Relaxed crystal structures

Sn7NbS12 (Pm), relaxed in r2SCAN:
{"group": "Pm", "cell": {"a": 9.335, "b": 3.706, "c": 14.114, "beta": 89.72}, "sites": [["Nb", "1a", 0.1628, 0, 0.0523], ["Sn", "1b", 0.3355, 0.5, 0.5516], ["Sn", "1b", 0.8387, 0.5, 0.9511], ["Sn", "1a", 0.6532, 0, 0.4465], ["Sn", "1b", 0.4499, 0.5, 0.1676], ["Sn", "1a", 0.0349, 0, 0.6732], ["Sn", "1a", 0.5371, 0, 0.8337], ["Sn", "1b", 0.9523, 0.5, 0.323], ["S", "1b", 0.9905, 0.5, 0.1045], ["S", "1a", 0.5144, 0, 0.6049], ["S", "1a", 0.019, 0, 0.9004], ["S", "1b", 0.4757, 0.5, 0.3921], ["S", "1b", 0.3202, 0.5, 0.9956], ["S", "1a", 0.1669, 0, 0.4976], ["S", "1a", 0.6669, 0, 0.0066], ["S", "1b", 0.823, 0.5, 0.4987], ["S", "1a", 0.2661, 0, 0.2114], ["S", "1b", 0.222, 0.5, 0.7148], ["S", "1b", 0.7219, 0.5, 0.7888], ["S", "1a", 0.7651, 0, 0.2817]]}

FeSn2Sb (I41/acd), relaxed in r2SCAN:
{"group": "I4_1/acd", "origin": 2, "cell": {"a": 6.391, "c": 36.383}, "sites": [["Fe", "16d", 0, 0.25, 0.3407], ["Sb", "16f", 0.1581, 0.4081, 0.125], ["Sn", "32g", 0.2476, -0.002, 0.042]]}

CaFe3Sn4 (Fmmm), relaxed in r2SCAN:
{"group": "Fmmm", "cell": {"a": 5.47, "b": 9.524, "c": 24.453}, "sites": [["Ca", "8i", 0, 0, 0.1938], ["Fe", "8i", 0, 0, 0.4092], ["Fe", "16j", 0.25, 0.25, 0.0924], ["Sn", "8i", 0, 0, 0.0619], ["Sn", "8h", 0, 0.3326, 0], ["Sn", "16m", 0, 0.3353, 0.1823]]}

Sc4Fe3CuSn4 (Pm), relaxed in r2SCAN:
{"group": "Pm", "cell": {"a": 6.741, "b": 4.463, "c": 7.69, "beta": 89.35}, "sites": [["Sc", "1a", 0.02, 0, 0.69], ["Sc", "1b", 0.529, 0.5, 0.1912], ["Sc", "1b", 1.0281, 0.5, 0.2203], ["Sc", "1a", 0.5226, 0, 0.7206], ["Cu", "1a", 0.196, 0, 0.0322], ["Fe", "1b", 0.3523, 0.5, 0.5301], ["Fe", "1b", 0.8441, 0.5, 0.8765], ["Fe", "1a", 0.6915, 0, 0.3798], ["Sn", "1a", 0.2835, 0, 0.3635], ["Sn", "1b", 0.2607, 0.5, 0.8656], ["Sn", "1b", 0.7653, 0.5, 0.5443], ["Sn", "1a", 0.7898, 0, 0.0479]]}

LiMgCo3Sn3 (P-3m1), relaxed in r2SCAN:
{"group": "P-3m1", "cell": {"a": 5.246, "c": 11.766}, "sites": [["Li", "2c", 0, 0, 0.3483], ["Mg", "2d", "1/3", "2/3", 0.614], ["Co", "6i", 0.5066, 0.4934, 0.1884], ["Sn", "2c", 0, 0, 0.126], ["Sn", "2d", "1/3", "2/3", 0.0007], ["Sn", "2d", "1/3", "2/3", 0.3651]]}

Sc3HfFe2Co2Sn4 (Pm), relaxed in r2SCAN:
{"group": "Pm", "cell": {"a": 6.737, "b": 4.44, "c": 7.548, "beta": 89.33}, "sites": [["Sc", "1a", 0.01, 0, 0.71], ["Sc", "1b", 0.5253, 0.5, 0.2004], ["Sc", "1b", 1.0246, 0.5, 0.2355], ["Hf", "1a", 0.5089, 0, 0.7396], ["Co", "1a", 0.1788, 0, 0.0377], ["Fe", "1b", 0.357, 0.5, 0.5497], ["Co", "1b", 0.861, 0.5, 0.9057], ["Fe", "1a", 0.6831, 0, 0.4049], ["Sn", "1a", 0.2771, 0, 0.3752], ["Sn", "1b", 0.2529, 0.5, 0.8827], ["Sn", "1b", 0.7629, 0.5, 0.5722], ["Sn", "1a", 0.7822, 0, 0.0638]]}

ScZr3Fe3RuSn4 (Pm), relaxed in r2SCAN:
{"group": "Pm", "cell": {"a": 6.78, "b": 4.452, "c": 7.685, "beta": 90.03}, "sites": [["Sc", "1a", 0, 0, 0.725], ["Zr", "1b", 0.5123, 0.5, 0.2198], ["Zr", "1b", 0.0068, 0.5, 0.2447], ["Zr", "1a", 0.513, 0, 0.7516], ["Fe", "1a", 0.1695, 0, 0.0613], ["Fe", "1b", 0.3506, 0.5, 0.5593], ["Ru", "1b", 0.8588, 0.5, 0.915], ["Fe", "1a", 0.6688, 0, 0.4088], ["Sn", "1a", 0.263, 0, 0.3951], ["Sn", "1b", 0.254, 0.5, 0.8921], ["Sn", "1b", 0.7528, 0.5, 0.5752], ["Sn", "1a", 0.7591, 0, 0.077]]}

ScZr3Fe2Ru2Sn4 (Pm), relaxed in r2SCAN:
{"group": "Pm", "cell": {"a": 6.722, "b": 4.503, "c": 7.659, "beta": 90.02}, "sites": [["Sc", "1a", 0, 0, 0.725], ["Zr", "1b", 0.5033, 0.5, 0.2252], ["Zr", "1b", 0.0049, 0.5, 0.2537], ["Zr", "1a", 0.5005, 0, 0.756], ["Fe", "1a", 0.1676, 0, 0.0593], ["Ru", "1b", 0.3542, 0.5, 0.5536], ["Ru", "1b", 0.8436, 0.5, 0.9311], ["Fe", "1a", 0.6629, 0, 0.4235], ["Sn", "1a", 0.2523, 0, 0.3954], ["Sn", "1b", 0.2411, 0.5, 0.8944], ["Sn", "1b", 0.75, 0.5, 0.5869], ["Sn", "1a", 0.753, 0, 0.0883]]}

ScTi3Fe4Sn4 (Pm), relaxed in r2SCAN:
{"group": "Pm", "cell": {"a": 6.014, "b": 4.458, "c": 7.73, "beta": 89.97}, "sites": [["Sc", "1a", 0, 0, 0.725], ["Ti", "1b", 0.4985, 0.5, 0.2316], ["Ti", "1b", -0.0012, 0.5, 0.2023], ["Ti", "1a", 0.4966, 0, 0.7011], ["Fe", "1a", 0.1796, 0, 0.0488], ["Fe", "1b", 0.3208, 0.5, 0.5433], ["Fe", "1b", 0.8089, 0.5, 0.8976], ["Fe", "1a", 0.6734, 0, 0.3901], ["Sn", "1a", 0.2218, 0, 0.3791], ["Sn", "1b", 0.2775, 0.5, 0.8853], ["Sn", "1b", 0.7712, 0.5, 0.5511], ["Sn", "1a", 0.7176, 0, 0.0533]]}

ScHf2TiFe4Sn4 (Pm), relaxed in r2SCAN:
{"group": "Pm", "cell": {"a": 6.253, "b": 4.496, "c": 7.755, "beta": 90.15}, "sites": [["Sc", "1a", 0, 0, 0.725], ["Hf", "1b", 0.5021, 0.5, 0.2234], ["Ti", "1b", 0.0066, 0.5, 0.2102], ["Hf", "1a", 0.5015, 0, 0.7202], ["Fe", "1a", 0.1819, 0, 0.053], ["Fe", "1b", 0.3242, 0.5, 0.5474], ["Fe", "1b", 0.8165, 0.5, 0.9016], ["Fe", "1a", 0.676, 0, 0.3957], ["Sn", "1a", 0.2312, 0, 0.385], ["Sn", "1b", 0.2578, 0.5, 0.8854], ["Sn", "1b", 0.7692, 0.5, 0.5548], ["Sn", "1a", 0.7454, 0, 0.0627]]}
